Relaxed point defects in C6H4B2N2SeCl6 (C2/c)

Each is one defect in a periodic cell, named by the atoms that it adds and removes. Nearby atoms may have rearranged, and its site needn't be the most stable one. Unless it was free, the lattice is the bulk crystal's, which may come from another functional.

Al in place of one C atom (AlB8C23Cl24H16N8Se4, charge +2, atomic moments summing to 0.6 μB), relaxed in r2SCAN+rVV10:
84
Lattice="1.4527 5.7457 7.7883 -1.4527 5.7457 -7.7883 -14.7851 0 -0.0784" pbc="T T T"
C -1.872 4.885 -6.49
Cl -7.713 5.764 -6.103
Se -10.38 6.732 -5.85
Cl -13.028 5.728 -5.689
C -4.486 5.846 -5.744
H -1.669 5.505 -5.603
C -4.699 4.583 -5.33
H -5.007 6.701 -5.289
H -5.614 4.332 -4.786
Cl -9.755 3.555 -4.143
Cl -13.72 8.057 -3.868
Cl -2.229 3.086 -2.869
Cl -9.547 9.092 -2.674
B -10.347 3.992 -2.492
C -12.353 2.271 -2.377
H -3.41 6.743 -2.372
C -13.792 2.25 -2.332
N -11.838 3.507 -2.35
Cl -10.572 5.867 -2.299
N -14.317 3.495 -2.221
B -0.909 3.967 -2.177
Se -13.017 4.847 -2.173
B -3.1 9.497 -2.187
H -4.706 4.656 -2.126
C -4.459 6.768 -2.113
C -5.193 5.617 -1.983
C -5.117 7.992 -1.888
N -4.573 9.227 -1.912
C -6.578 5.632 -1.659
Cl -1.147 5.608 -1.652
H -7.104 4.688 -1.56
C -6.53 8.008 -1.61
C -7.258 6.806 -1.479
N -7.033 9.242 -1.51
B -8.521 9.724 -1.308
H -8.314 6.833 -1.243
Cl -9.34 3.322 -1.142
Cl -1.954 8.65 -1.132
Cl -13.287 8.236 -0.606
Cl -5.563 2.452 -0.011
Cl -9.115 9.227 0.331
Al -1.818 0.466 0.511
Cl -1.303 2.506 0.479
H -14.299 10.537 0.614
Cl -12.667 2.543 0.905
B -13.729 7.759 1.086
Cl -13.771 5.873 1.25
Cl -5.399 8.092 1.477
N -0.434 8.168 1.514
B -6.215 1.885 1.603
H -6.464 4.792 1.594
C -7.537 4.775 1.739
H -7.774 6.885 1.741
C -1.017 9.357 1.66
N -7.699 2.319 1.785
C -8.275 5.927 1.82
C -8.228 3.551 1.852
Se -1.516 6.731 1.925
C -9.658 3.536 2.046
C -9.686 5.911 2.007
N -10.165 2.297 2.105
C -10.387 4.74 2.127
H -10.215 6.858 2.055
C -2.374 9.233 2.164
B -11.65 1.836 2.257
H -11.459 4.723 2.272
N -2.778 7.98 2.327
Cl -12.619 8.458 2.347
Cl -4.033 5.603 2.585
B -4.21 7.445 2.713
Cl -5.217 2.545 3.009
Cl -1.193 3.867 3.901
Cl -4.591 7.96 4.425
H -12.794 4.666 5.311
H -10.324 4.697 5.326
C -10.86 5.64 5.35
C -10.159 6.816 5.348
H -9.078 6.844 5.31
C -12.282 5.623 5.356
C -13.027 6.778 5.394
H 0.68 6.754 5.426
Se -4.372 4.818 6.113
Cl -6.854 5.848 6.345
Cl -1.494 5.846 6.382

S in place of one Cl atom (B8C24Cl23H16N8SSe4, charge -1), loosely relaxed in r2SCAN+rVV10:
84
Lattice="1.4527 5.7457 7.7883 -1.4527 5.7457 -7.7883 -14.7851 0 -0.0784" pbc="T T T"
Cl -7.734 5.619 -6.267
C -1.511 4.686 -6.194
H -1.776 6.79 -6.092
C -2.252 5.82 -5.998
Se -10.362 6.622 -5.787
C -3.637 5.756 -5.678
C -4.3 4.566 -5.544
H -4.18 6.686 -5.538
H -5.353 4.525 -5.299
Cl -12.948 5.643 -5.257
B -13.054 7.512 -5.301
Cl -10.172 3.57 -4.058
Cl -13.606 8.177 -3.702
Cl -2.353 3.259 -2.771
Cl -9.684 9.095 -2.749
H -3.466 6.798 -2.541
B -10.684 4.083 -2.36
H -4.728 4.693 -2.252
C -4.52 6.805 -2.299
N -4.683 9.254 -2.25
Cl -10.714 5.934 -2.177
C -12.648 2.379 -2.093
N -12.139 3.643 -2.098
C -5.232 5.647 -2.135
C -5.205 8.025 -2.136
C -14.051 2.346 -1.871
C -6.62 5.661 -1.819
C -6.609 8.04 -1.82
N -14.602 3.585 -1.739
H -7.142 4.715 -1.708
Se -13.38 4.911 -1.74
C -7.315 6.831 -1.657
N -7.106 9.283 -1.724
Cl -1.281 5.847 -1.605
B -1.295 3.98 -1.455
H -8.372 6.838 -1.423
B -8.572 9.743 -1.437
Cl -2.116 9.076 -1.201
Cl -9.531 3.354 -1.109
Cl -12.93 8.255 -0.435
Cl -5.717 2.294 -0.253
Cl -1.847 3.447 0.215
Cl -9.085 9.178 0.226
Cl -12.659 2.288 1.094
S -13.681 5.638 1.129
Cl -5.176 8.109 1.119
B -13.48 7.524 1.162
H -13.792 10.467 1.262
B -6.216 1.737 1.418
H -6.422 4.638 1.431
C -7.485 4.64 1.633
N -0.155 7.99 1.551
N -7.683 2.192 1.71
H -7.669 6.753 1.661
C -0.714 9.187 1.721
C -8.192 3.429 1.793
C -8.191 5.806 1.764
Se -1.211 6.527 1.762
C -9.59 5.816 2.031
C -2.116 9.116 2.048
C -9.606 3.44 2.079
H -10.106 6.768 2.112
N -2.57 7.863 2.118
N -10.122 2.21 2.21
C -10.307 4.66 2.191
Cl -4.054 5.564 2.324
H -11.373 4.673 2.384
B -4.011 7.419 2.407
Cl -12.386 8.09 2.564
Cl -5.102 2.395 2.723
Cl -1.236 3.333 3.609
Cl -4.548 7.998 4.089
B -1.752 3.942 5.25
Cl -1.829 5.805 5.297
H -9.405 6.962 5.341
H -10.63 4.814 5.443
C -10.472 6.936 5.513
C -11.167 5.748 5.574
Se -4.424 4.853 5.784
C -12.555 5.715 5.819
H -13.058 4.756 5.886
C -13.283 6.871 5.993
Cl -7.053 5.86 6.253
H 0.439 6.844 6.269

S in place of one Cl atom (B8C24Cl23H16N8SSe4, charge +1), loosely relaxed in r2SCAN+rVV10:
84
Lattice="1.4527 5.7457 7.7883 -1.4527 5.7457 -7.7883 -14.7851 0 -0.0784" pbc="T T T"
Cl -12.703 5.219 -6.57
Cl -7.798 5.69 -6.263
H -1.804 6.69 -6.258
C -2.297 5.738 -6.09
Se -10.214 6.757 -5.796
C -3.674 5.751 -5.736
H -4.177 6.706 -5.625
C -4.374 4.592 -5.536
H -5.423 4.591 -5.268
S -13.789 6.367 -5.309
B -12.797 7.802 -4.953
Cl -10.206 3.533 -4.198
Cl -9.702 9.156 -2.814
Cl -2.368 3.296 -2.719
B -10.714 4.091 -2.534
Cl -10.84 5.964 -2.473
H -3.468 6.806 -2.53
H -4.759 4.706 -2.322
C -4.53 6.818 -2.323
N -12.17 3.613 -2.232
C -5.258 5.664 -2.208
C -5.212 8.041 -2.159
N -4.675 9.268 -2.225
C -12.644 2.364 -2.097
Se -13.44 4.892 -1.995
H -7.187 4.736 -1.871
C -6.657 5.681 -1.944
C -6.628 8.058 -1.892
C -14.051 2.324 -1.786
C -7.352 6.851 -1.784
N -7.12 9.301 -1.775
N -14.611 3.54 -1.719
H -8.415 6.862 -1.583
Cl -1.248 5.824 -1.471
B -8.579 9.754 -1.484
B -1.315 3.951 -1.376
H -0.981 1.061 -1.28
Cl -9.598 3.483 -1.206
Cl -2.102 9.038 -1.177
Cl -5.653 2.291 -0.321
Cl -13.087 7.998 -0.304
Cl -9.073 9.092 0.158
Cl -1.827 3.386 0.28
Cl -5.262 8.156 1.112
H -6.327 4.698 1.191
H -13.884 10.292 1.184
B -6.131 1.816 1.358
Cl -13.679 5.545 1.44
H -7.503 6.865 1.445
B -13.619 7.421 1.357
C -7.37 4.747 1.475
C -8.036 5.935 1.612
C -0.14 10.316 1.559
N -7.595 2.327 1.663
C -8.098 3.565 1.722
N -0.309 7.865 1.698
C -0.822 9.104 1.777
C -9.415 5.979 1.949
Se -1.541 6.557 1.981
H -9.912 6.943 2.014
C -9.491 3.609 2.09
C -2.223 9.12 2.1
C -10.15 4.843 2.185
N -2.742 7.891 2.221
N -10.023 2.368 2.285
H -11.204 4.907 2.418
Cl -4.161 5.61 2.385
B -4.226 7.474 2.471
Cl -5.015 2.424 2.656
Cl -12.535 8.076 2.69
Cl -1.238 3.379 3.628
Cl -12.181 3.063 3.978
Cl -4.78 8.052 4.112
B -1.742 3.951 5.295
H -9.396 6.946 5.311
Cl -1.805 5.817 5.396
C -10.45 6.918 5.56
H -10.565 4.806 5.69
Se -4.419 4.861 5.812
C -11.115 5.739 5.769
C -12.503 5.699 6.087
H -12.982 4.737 6.244
C -13.256 6.838 6.2
Cl -7.074 5.869 6.3

S in place of one Cl atom (B8C24Cl23H16N8SSe4, charge +3), loosely relaxed in r2SCAN+rVV10:
84
Lattice="1.4527 5.7457 7.7883 -1.4527 5.7457 -7.7883 -14.7851 0 -0.0784" pbc="T T T"
Cl -7.769 5.672 -6.393
C -1.63 4.65 -6.099
H -1.844 6.757 -6.147
C -2.36 5.814 -5.989
Se -10.389 6.625 -6.002
C -3.754 5.811 -5.706
H -4.293 6.751 -5.658
Cl -12.997 5.623 -5.561
C -4.454 4.651 -5.508
B -13.088 7.479 -5.458
H -5.514 4.649 -5.284
Cl -9.939 3.412 -4.302
Cl -13.53 8.046 -3.768
Cl -9.58 9.179 -2.944
B -10.429 3.967 -2.654
Cl -10.581 5.855 -2.583
N -11.916 3.522 -2.368
B -3.155 9.663 -2.416
C -12.45 2.298 -2.257
H -4.718 4.708 -2.163
Se -13.044 4.893 -2.162
H -3.394 6.802 -2.205
N -4.63 9.29 -2.19
C -5.218 5.668 -2.081
C -4.472 6.829 -2.142
C -5.159 8.065 -2.063
C -13.862 2.315 -1.964
N -14.361 3.58 -1.894
C -6.617 5.693 -1.877
H -7.16 4.755 -1.823
Cl -1.059 5.842 -1.771
C -6.573 8.09 -1.834
N -7.078 9.327 -1.759
B -0.926 4.108 -1.665
C -7.307 6.883 -1.735
H -8.378 6.906 -1.575
B -8.561 9.811 -1.555
Cl -2.329 3.14 -1.404
Cl -9.365 3.361 -1.306
Cl -2.046 9.048 -1.09
Cl -13.199 8.056 -0.359
Cl -5.619 2.415 -0.244
Cl -9.165 9.246 0.063
Cl -12.772 2.401 1.056
Cl -5.404 8.238 1.183
H -6.497 4.691 1.347
Cl -13.809 5.602 1.334
B -13.695 7.481 1.296
B -6.238 1.778 1.352
H -13.905 10.399 1.375
C -7.562 4.678 1.548
N -7.725 2.224 1.573
H -7.77 6.804 1.617
C -8.254 3.449 1.674
C -8.286 5.852 1.697
N -0.379 7.948 1.684
Se -1.619 6.639 1.848
C -0.88 9.182 1.842
C -9.664 3.434 1.939
N -10.17 2.198 2.027
C -9.674 5.838 1.956
C -10.377 4.65 2.086
H -10.205 6.779 2.059
C -2.292 9.183 2.129
N -2.825 7.96 2.179
Cl -1.921 3.417 2.324
H -11.442 4.641 2.291
Cl -4.298 5.68 2.326
B -4.308 7.539 2.472
Cl -12.578 8.085 2.614
Cl -5.236 2.391 2.777
S -0.839 2.964 3.922
Cl -4.747 8.077 4.158
Cl -1.625 5.733 5.131
H -9.227 6.841 5.171
C -10.286 6.831 5.395
H -10.471 4.712 5.506
C -10.988 5.664 5.579
Se -4.411 4.892 5.784
C -12.376 5.677 5.876
H -12.889 4.729 6.015
C -13.095 6.847 6
Cl -6.943 5.923 6.128
H 0.633 6.825 6.303

S in place of one Cl atom (B8C24Cl23H16N8SSe4, atomic moments summing to 0.6 μB), relaxed in r2SCAN+rVV10:
84
Lattice="1.4527 5.7457 7.7883 -1.4527 5.7457 -7.7883 -14.7851 0 -0.0784" pbc="T T T"
H -15.284 4.755 -6.494
Cl -7.709 5.627 -6.278
C -1.556 4.732 -6.181
H -1.798 6.839 -6.095
C -2.287 5.875 -6.003
Se -10.322 6.613 -5.84
C -3.679 5.838 -5.693
C -4.362 4.661 -5.551
H -4.208 6.776 -5.56
Cl -12.948 5.626 -5.407
H -5.416 4.636 -5.31
B -13.019 7.495 -5.344
Cl -10.092 3.445 -4.143
Cl -13.558 8.081 -3.699
Cl -2.316 3.299 -2.783
Cl -9.704 9.081 -2.726
H -3.464 6.808 -2.551
B -10.612 3.988 -2.476
Cl -10.7 5.852 -2.354
H -4.726 4.701 -2.255
C -4.517 6.814 -2.302
N -12.088 3.539 -2.214
N -4.685 9.265 -2.245
C -12.602 2.303 -2.14
C -5.229 5.656 -2.136
C -5.206 8.033 -2.136
Se -13.32 4.856 -1.993
C -14.021 2.296 -1.877
N -14.543 3.526 -1.783
C -6.616 5.664 -1.814
C -6.611 8.041 -1.82
H -7.131 4.716 -1.697
C -7.315 6.83 -1.651
N -7.118 9.279 -1.718
Cl -1.159 5.834 -1.579
B -1.24 3.966 -1.458
H -8.369 6.837 -1.406
B -8.585 9.729 -1.42
Cl -9.519 3.327 -1.159
Cl -2.111 9.058 -1.211
Cl -12.997 8.191 -0.363
Cl -5.689 2.301 -0.267
Cl -1.767 3.43 0.207
Cl -9.079 9.164 0.249
Cl -12.654 2.375 1.102
Cl -5.249 8.157 1.129
S -13.679 5.684 1.296
B -13.561 7.572 1.263
B -6.183 1.745 1.404
H -6.399 4.633 1.416
C -7.459 4.639 1.633
N -0.235 8.036 1.628
N -7.653 2.192 1.696
H -7.649 6.753 1.658
C -0.779 9.246 1.748
C -8.164 3.427 1.792
C -8.165 5.804 1.772
Se -1.383 6.643 1.873
C -9.576 3.43 2.082
C -9.559 5.809 2.059
H -10.072 6.762 2.148
N -2.668 7.961 2.147
C -2.19 9.204 2.058
N -10.091 2.194 2.182
C -10.271 4.649 2.221
Cl -4.074 5.637 2.329
H -11.332 4.653 2.437
B -4.124 7.497 2.433
Cl -5.072 2.411 2.705
Cl -12.467 8.087 2.665
Cl -1.251 3.391 3.593
Cl -4.634 8.05 4.11
B -1.759 3.958 5.256
Cl -1.831 5.823 5.342
H -9.379 6.846 5.291
H -10.638 4.726 5.483
C -10.443 6.839 5.489
C -11.154 5.673 5.602
Se -4.443 4.848 5.797
H -13.066 4.711 5.948
C -12.554 5.666 5.871
C -13.268 6.823 6.033
Cl -7.056 5.847 6.273
H 0.454 6.817 6.316

S in place of one Cl atom (B8C24Cl23H16N8SSe4, charge +2, atomic moments summing to 0.7 μB), loosely relaxed in r2SCAN+rVV10:
84
Lattice="1.4527 5.7457 7.7883 -1.4527 5.7457 -7.7883 -14.7851 0 -0.0784" pbc="T T T"
Cl -7.736 5.691 -6.403
H -1.78 6.78 -6.151
C -1.589 4.677 -6.122
C -2.305 5.84 -6.008
Se -10.349 6.647 -5.98
C -3.703 5.848 -5.726
H -4.233 6.791 -5.656
C -4.42 4.696 -5.551
Cl -12.976 5.64 -5.518
B -13.043 7.496 -5.407
H -5.482 4.704 -5.342
Cl -9.985 3.38 -4.275
Cl -13.491 8.05 -3.713
Cl -9.667 9.094 -2.867
B -10.459 3.921 -2.617
Cl -10.611 5.808 -2.526
B -3.201 9.667 -2.452
H -3.433 6.772 -2.441
N -11.947 3.483 -2.318
C -4.5 6.797 -2.268
N -4.664 9.26 -2.282
C -12.484 2.263 -2.198
H -4.739 4.683 -2.245
C -5.182 8.024 -2.153
Se -13.065 4.865 -2.106
C -5.233 5.644 -2.14
C -13.897 2.286 -1.904
C -6.626 5.658 -1.862
C -6.593 8.041 -1.877
N -14.391 3.557 -1.843
H -7.151 4.713 -1.759
N -7.101 9.277 -1.803
Cl -1.098 5.819 -1.744
C -7.312 6.836 -1.716
B -0.947 4.09 -1.596
H -8.372 6.86 -1.496
B -8.583 9.743 -1.547
H -0.854 1.056 -1.426
Cl -2.345 3.131 -1.258
Cl -9.383 3.308 -1.29
Cl -2.104 9.028 -1.118
Cl -5.675 2.388 -0.334
Cl -13.144 8.057 -0.34
Cl -9.108 9.238 0.119
Cl -12.743 2.426 1.112
Cl -5.385 8.27 1.115
B -6.216 1.801 1.314
H -6.478 4.699 1.292
B -13.672 7.502 1.312
Cl -13.784 5.624 1.368
H -13.861 10.417 1.368
C -7.535 4.69 1.525
N -7.694 2.24 1.576
H -7.747 6.807 1.578
C -8.222 3.467 1.68
C -8.253 5.852 1.684
N -0.356 7.977 1.668
Se -1.616 6.681 1.827
C -0.851 9.216 1.81
C -9.631 3.451 1.975
C -9.64 5.839 1.985
N -10.133 2.212 2.068
C -10.339 4.664 2.136
H -10.161 6.785 2.099
N -2.809 8.005 2.126
C -2.268 9.228 2.086
Cl -1.783 3.451 2.234
Cl -4.248 5.709 2.244
H -11.397 4.655 2.367
B -4.293 7.574 2.401
Cl -12.576 8.116 2.646
Cl -5.147 2.45 2.668
S -0.785 3.036 3.892
Cl -4.748 8.078 4.092
Cl -1.671 5.74 5.129
H -9.266 6.803 5.223
C -10.323 6.795 5.457
H -10.511 4.68 5.564
C -11.024 5.634 5.644
Se -4.462 4.857 5.702
C -12.412 5.653 5.941
H -12.926 4.706 6.08
Cl -6.987 5.863 6.106
C -13.13 6.823 6.063

Zn in place of one C atom (B8C23Cl24H16N8Se4Zn, charge -2), loosely relaxed in r2SCAN+rVV10:
84
Lattice="1.4527 5.7457 7.7883 -1.4527 5.7457 -7.7883 -14.7851 0 -0.0784" pbc="T T T"
H -15.225 4.791 -6.553
C -1.497 4.771 -6.247
Cl -7.711 5.608 -6.168
H -1.723 6.886 -6.179
C -2.222 5.927 -6.08
C -3.602 5.901 -5.775
Se -10.301 6.659 -5.821
C -4.287 4.719 -5.628
H -4.129 6.841 -5.642
H -5.339 4.699 -5.379
Cl -12.96 5.724 -5.447
B -12.977 7.591 -5.343
Cl -9.966 3.353 -4.086
Cl -13.52 8.141 -3.684
Cl -2.117 3.403 -2.915
H -3.8 5.172 -2.662
Cl -9.799 9.108 -2.625
B -10.586 3.927 -2.463
N -4.585 9.542 -2.544
Cl -10.599 5.797 -2.394
C -4.66 5.78 -2.408
N -12.054 3.527 -2.266
Zn -4.87 7.664 -2.308
C -12.592 2.295 -2.161
H -5.742 4.015 -2.034
Se -13.237 4.899 -2.023
C -5.774 5.101 -2.034
C -13.987 2.325 -1.855
N -14.475 3.582 -1.754
C -6.755 8.02 -1.713
N -7.182 9.256 -1.661
C -7.059 5.612 -1.605
Cl -1.09 5.917 -1.597
B -1.149 4.045 -1.499
H -0.976 1.143 -1.408
H -7.764 4.822 -1.365
C -7.554 6.883 -1.442
B -8.594 9.773 -1.361
Cl -2.143 9.343 -1.262
Cl -9.596 3.221 -1.082
H -8.58 6.973 -1.096
Cl -12.919 8.211 -0.36
Cl -5.565 2.242 -0.135
Cl -1.813 3.476 0.11
Cl -9.124 9.266 0.344
Cl -5.091 8.149 0.836
Cl -12.613 2.53 1.121
B -13.483 7.645 1.286
Cl -13.508 5.775 1.369
B -6.142 1.73 1.516
H -6.325 4.643 1.465
N -0.171 8.06 1.602
C -7.382 4.662 1.694
H -7.547 6.784 1.68
C -0.716 9.291 1.69
N -7.597 2.21 1.753
C -8.074 5.844 1.815
Se -1.373 6.706 1.847
C -8.098 3.462 1.85
C -2.12 9.265 1.987
C -9.506 3.488 2.123
C -9.463 5.869 2.096
N -2.619 8.015 2.073
N -10.054 2.257 2.205
Cl -3.952 5.651 2.164
H -9.969 6.826 2.178
B -4.085 7.522 2.238
C -10.187 4.712 2.259
H -11.247 4.728 2.474
Cl -12.406 8.286 2.637
Cl -5.059 2.394 2.852
Cl -0.997 3.724 3.507
Cl -4.794 8.054 3.831
B -1.761 4.32 5.111
Cl -1.688 6.173 5.217
H -9.407 6.794 5.252
H -10.691 4.707 5.505
C -10.467 6.819 5.471
C -11.193 5.661 5.617
Se -4.439 4.882 5.68
C -12.574 5.689 5.908
H -13.118 4.755 6.001
C -13.25 6.874 6.081
Cl -7.124 5.881 6.325

Zn in place of one C atom (B8C23Cl24H16N8Se4Zn), loosely relaxed in r2SCAN+rVV10:
84
Lattice="1.4527 5.7457 7.7883 -1.4527 5.7457 -7.7883 -14.7851 0 -0.0784" pbc="T T T"
Cl -7.697 5.724 -6.324
C -1.863 4.778 -6.197
C -3.062 5.604 -5.97
Se -10.299 6.703 -5.965
H -3.041 6.687 -6.003
Cl -12.897 5.692 -5.779
C -4.184 4.858 -5.691
H -5.167 5.23 -5.442
Zn -15.472 4.732 -4.614
Cl -10.278 3.451 -4.223
Cl -13.432 7.974 -3.739
H -14.607 5.439 -3.551
Cl -2.185 3.412 -2.889
Cl -9.748 9.051 -2.809
B -10.713 3.982 -2.526
H -3.487 6.843 -2.548
Cl -10.811 5.843 -2.427
H -4.753 4.723 -2.339
C -4.548 6.838 -2.333
N -12.164 3.518 -2.181
C -5.26 5.675 -2.212
C -5.246 8.051 -2.158
N -4.727 9.287 -2.218
C -12.673 2.261 -2.127
Se -13.387 4.797 -1.855
C -6.655 5.67 -1.926
C -6.66 8.046 -1.883
C -14.051 2.228 -1.751
H -7.171 4.719 -1.841
C -7.363 6.83 -1.759
N -7.174 9.28 -1.769
N -14.572 3.467 -1.543
H -8.424 6.827 -1.543
B -8.65 9.72 -1.497
H -0.993 0.977 -1.282
Cl -9.551 3.323 -1.262
B -1.256 3.889 -1.279
Cl -2.126 9.001 -1.257
Cl -1.278 5.729 -1.167
Cl -5.719 2.37 -0.365
Cl -13.153 8.086 -0.314
Cl -2.061 3.122 0.137
Cl -9.157 9.166 0.171
H -14.456 10.809 0.765
Cl -12.742 2.542 1.149
Cl -5.405 8.234 1.105
B -6.163 1.846 1.329
H -6.421 4.759 1.336
B -13.765 7.543 1.305
Cl -13.695 5.722 1.545
N -7.632 2.295 1.628
C -7.479 4.747 1.561
H -7.696 6.859 1.617
N -0.44 7.964 1.609
C -8.163 3.523 1.713
C -8.199 5.902 1.718
C -0.934 9.186 1.663
N -10.089 2.27 2.042
C -9.579 3.507 1.983
C -9.592 5.885 2.015
Se -1.691 6.664 2.022
C -2.333 9.244 2.02
H -10.109 6.833 2.135
C -10.289 4.714 2.15
N -2.88 8.053 2.206
B -11.551 1.803 2.323
H -11.347 4.699 2.376
Cl -4.287 5.78 2.513
B -4.351 7.658 2.495
Cl -5.004 2.501 2.588
Cl -12.73 8.355 2.687
Cl -1.339 3.503 3.585
Cl -4.883 8.315 4.106
H -9.476 6.846 5.117
B -1.804 3.993 5.287
H -10.694 4.699 5.31
C -10.521 6.818 5.395
C -11.211 5.633 5.505
Cl -1.864 5.852 5.487
Se -4.496 4.86 5.832
H -13.088 4.645 5.921
C -12.578 5.602 5.863
C -13.282 6.753 6.142
Cl -7.133 5.838 6.185

Zn in place of one C atom (B8C23Cl24H16N8Se4Zn, charge +2), loosely relaxed in r2SCAN+rVV10:
84
Lattice="1.4527 5.7457 7.7883 -1.4527 5.7457 -7.7883 -14.7851 0 -0.0784" pbc="T T T"
H -3.64 6.579 -6.356
C -2.116 4.901 -6.254
Cl -7.933 5.482 -6.201
C -3.465 5.528 -6.159
Se -10.408 6.617 -5.872
C -4.439 4.654 -5.759
H -5.473 4.884 -5.545
Cl -13.46 5.906 -5.507
Zn -1.04 5.727 -4.758
Cl -9.984 3.355 -4.186
Cl -13.545 8.342 -3.726
Cl -2.268 3.083 -2.914
Cl -9.797 8.977 -2.768
B -10.501 3.897 -2.534
Cl -10.636 5.778 -2.449
Cl -1.11 5.83 -2.425
N -11.989 3.464 -2.288
C -12.537 2.248 -2.214
Se -13.161 4.817 -2.121
H -3.496 6.814 -2.131
C -13.961 2.278 -1.989
N -14.462 3.523 -1.965
H -4.732 4.682 -2.017
C -4.565 6.807 -1.985
C -5.266 5.623 -1.913
C -5.28 8.002 -1.86
N -4.8 9.276 -1.906
B -1.161 3.932 -1.77
B -3.457 9.818 -1.776
C -6.67 5.591 -1.702
C -6.71 7.969 -1.682
H -7.171 4.63 -1.647
C -7.4 6.743 -1.576
N -7.269 9.186 -1.63
H -8.47 6.735 -1.419
B -8.769 9.626 -1.417
Cl -2.096 8.868 -1.288
Cl -9.448 3.268 -1.182
Cl -13.216 8.34 -0.413
Cl -5.663 2.116 -0.164
Cl -1.726 3.907 -0.067
Cl -9.318 9.116 0.233
H -0.031 10.894 0.677
Cl -12.641 2.807 1.028
B -13.637 7.774 1.27
Cl -5.35 7.974 1.313
Cl -13.537 5.913 1.373
B -6.239 1.597 1.487
H -6.32 4.516 1.493
N -7.696 2.139 1.723
C -7.384 4.572 1.686
H -7.479 6.69 1.749
N -0.342 8.095 1.67
C -0.978 9.241 1.745
C -8.152 3.395 1.807
C -8.04 5.765 1.829
Se -1.445 6.639 2.02
N -10.151 2.246 2.115
H -14.262 2.736 2.061
C -9.572 3.46 2.05
C -9.438 5.834 2.084
C -2.376 9.115 2.081
C -10.209 4.708 2.202
H -9.903 6.81 2.192
N -2.785 7.878 2.285
B -11.64 2.018 2.403
H -11.269 4.775 2.404
Cl -4.043 5.496 2.574
B -4.211 7.365 2.625
Cl -12.575 8.543 2.57
Cl -5.117 2.167 2.812
Cl -0.497 2.383 2.944
Cl -4.708 7.944 4.283
H -9.33 6.763 5.258
H -10.616 4.661 5.527
C -10.394 6.77 5.453
C -11.119 5.62 5.6
Cl -1.836 5.777 5.724
C -12.522 5.648 5.852
H -13.046 4.705 5.966
Se -4.701 4.829 5.968
C -13.223 6.82 5.958
Cl -7.162 5.764 6.238
H 0.499 6.835 6.231

Zn in place of one C atom (B8C23Cl24H16N8Se4Zn, charge +4), loosely relaxed in r2SCAN+rVV10:
84
Lattice="1.4527 5.7457 7.7883 -1.4527 5.7457 -7.7883 -14.7851 0 -0.0784" pbc="T T T"
Cl -1.47 5.626 -7.319
Cl -7.524 5.472 -6.611
Se -10.052 6.462 -6.176
Cl -13.02 5.678 -5.969
C -2.002 4.883 -5.806
H -3.569 6.558 -5.567
B -12.628 7.287 -5.48
C -3.349 5.504 -5.412
C -4.347 4.561 -5.321
H -5.407 4.744 -5.167
H -1.189 5.033 -5.081
Cl -10.048 3.44 -4.499
Cl -13.644 8.209 -4.441
Zn -3.24 5.749 -3.216
Cl -9.836 8.931 -3.091
Cl -2.466 3.397 -2.801
B -10.546 3.947 -2.831
Cl -10.682 5.83 -2.686
C -12.608 2.315 -2.565
N -12.041 3.524 -2.565
C -14.027 2.355 -2.304
Se -13.166 4.892 -2.26
N -14.494 3.605 -2.111
H -8.411 6.664 -2.02
C -7.328 6.687 -1.956
C -6.651 7.93 -1.979
N -7.255 9.135 -2.001
N -4.773 9.283 -1.975
Cl -1.189 5.944 -1.93
C -5.228 8.01 -1.917
H -7.094 4.571 -1.805
C -6.592 5.533 -1.827
B -8.773 9.553 -1.778
B -3.454 9.882 -1.774
C -4.485 6.809 -1.688
B -1.113 4.034 -1.626
C -5.199 5.601 -1.602
Cl -9.482 3.278 -1.513
H -4.681 4.697 -1.278
H -3.517 6.901 -1.197
Cl -2.125 9.011 -1.1
Cl -13.374 8.214 -0.633
Cl -5.359 2.244 -0.391
Cl -9.24 9.055 -0.109
Cl -1.585 3.598 0.057
B -13.598 7.674 1.085
B -5.929 1.61 1.209
Cl -13.64 5.776 1.2
Cl -5.262 7.948 1.238
H -6.167 4.512 1.28
C -7.238 4.514 1.437
N -7.416 2.066 1.451
C -7.943 3.297 1.536
H -7.449 6.629 1.493
C -7.959 5.674 1.552
N -0.288 8.045 1.647
C -9.37 5.668 1.734
C -9.37 3.296 1.768
C -10.085 4.5 1.844
H -9.895 6.618 1.784
Se -1.407 6.565 1.84
N -9.869 2.039 1.862
C -0.915 9.168 1.897
H -11.159 4.509 1.974
H -0.799 2.661 2.215
C -2.289 9.021 2.231
N -2.726 7.783 2.25
Cl -12.409 8.371 2.256
Cl -3.995 5.413 2.436
B -4.18 7.268 2.55
Cl -4.843 2.108 2.604
Cl -0.821 2.702 3.509
Cl -4.672 7.838 4.203
H -10.754 4.743 4.828
H -9.417 6.835 4.793
C -11.237 5.7 4.995
C -10.483 6.841 4.984
H -13.195 4.802 5.226
C -12.642 5.737 5.227
C -13.315 6.908 5.482
Cl -1.873 5.811 5.61
Se -4.72 4.804 5.69
H 0.411 6.917 5.775
Cl -7.151 5.701 5.867
